Relaxed surfaces of ThTe (Pm-3m)

Miller indices refer to the conventional cell with roughly a = 3.8 Å. A slab's termination, or an adsorbate's site, needn't be the most stable one. Unless it was free, the lattice is the bulk crystal's, which may come from another functional.

A (110) slab (6 Te and 6 Th atoms), relaxed in r2SCAN+rVV10:
12
Lattice="3.8456 0 0 0 5.4384 0 0 0 29.2161" pbc="T T F"
Te 1.923 0 7.721
Th 0 2.719 7.977
Th 0 0 10.478
Te 1.923 2.719 10.53
Te 1.923 0 13.25
Th 0 2.719 13.265
Th 0 0 15.951
Te 1.923 2.719 15.966
Te 1.923 0 18.686
Th 0 2.719 18.739
Th 0 0 21.239
Te 1.923 2.719 21.495

A (210) slab (18 Te and 18 Th atoms), relaxed in r2SCAN+rVV10:
36
Lattice="7.6911 0 0 0 8.5989 0 0 0 31.0981" pbc="T T F"
Te 1.923 7.981 7.804
Th 0.006 1.688 8.922
Th 3.84 1.688 8.922
Te 5.768 4.305 9.444
Te 1.923 4.24 9.495
Th 0.037 6.861 10.328
Th 3.809 6.861 10.328
Te 1.923 0.821 11.318
Te 5.768 0.802 11.277
Th 3.848 3.466 12.094
Th 7.688 3.466 12.094
Te 1.923 6.038 12.948
Te 5.768 6.037 12.945
Th 3.853 8.589 13.828
Th 7.684 8.589 13.828
Te 1.923 2.588 14.682
Te 5.768 2.583 14.699
Th 0 5.159 15.549
Th 3.846 5.159 15.549
Te 1.923 7.736 16.4
Te 5.768 7.73 16.416
Th 0.007 1.729 17.27
Th 3.838 1.729 17.27
Te 1.923 4.282 18.154
Te 5.768 4.281 18.15
Th 0.003 6.853 19.004
Th 3.843 6.853 19.004
Te 1.923 0.918 19.821
Te 5.768 0.899 19.78
Th 3.882 3.458 20.771
Th 7.655 3.458 20.771
Te 5.768 6.078 21.603
Te 1.923 6.014 21.654
Th 3.852 0.032 22.177
Th 7.685 0.032 22.177
Te 5.768 2.338 23.294

A (211) slab (10 Te and 10 Th atoms), relaxed in r2SCAN+rVV10:
20
Lattice="5.4384 0 0 0 6.6607 0 0 0 29.7495" pbc="T T F"
Te 0 5.646 7.731
Th 0 2.287 8.051
Te 2.719 3.246 9.379
Th 2.719 6.626 9.367
Th 0 4.452 10.912
Te 0 1.111 10.967
Th 2.719 2.215 12.517
Te 2.719 5.553 12.511
Te 0 3.332 14.087
Th 0 6.655 14.093
Te 2.719 1.109 15.662
Th 2.719 4.447 15.657
Th 0 2.226 17.232
Te 0 5.548 17.239
Te 2.719 3.33 18.783
Th 2.719 6.649 18.837
Te 0 1.195 20.37
Th 0 4.475 20.382
Th 2.719 2.153 21.699
Te 2.719 5.455 22.018

A (100) slab (8 Te and 8 Th atoms), relaxed in r2SCAN+rVV10:
16
Lattice="5.4384 0 0 0 5.4384 0 0 0 31.0022" pbc="T T F"
Te 2.719 0 7.895
Th 0 0 9.739
Th 2.719 2.719 9.739
Te 0 2.719 11.558
Te 2.719 0 11.685
Th 0 0 13.567
Th 2.719 2.719 13.567
Te 2.719 0 15.52
Te 0 2.719 15.482
Th 0 0 17.435
Th 2.719 2.719 17.435
Te 0 2.719 19.317
Te 2.719 0 19.444
Th 0 0 21.264
Th 2.719 2.719 21.264
Te 0 2.719 23.108
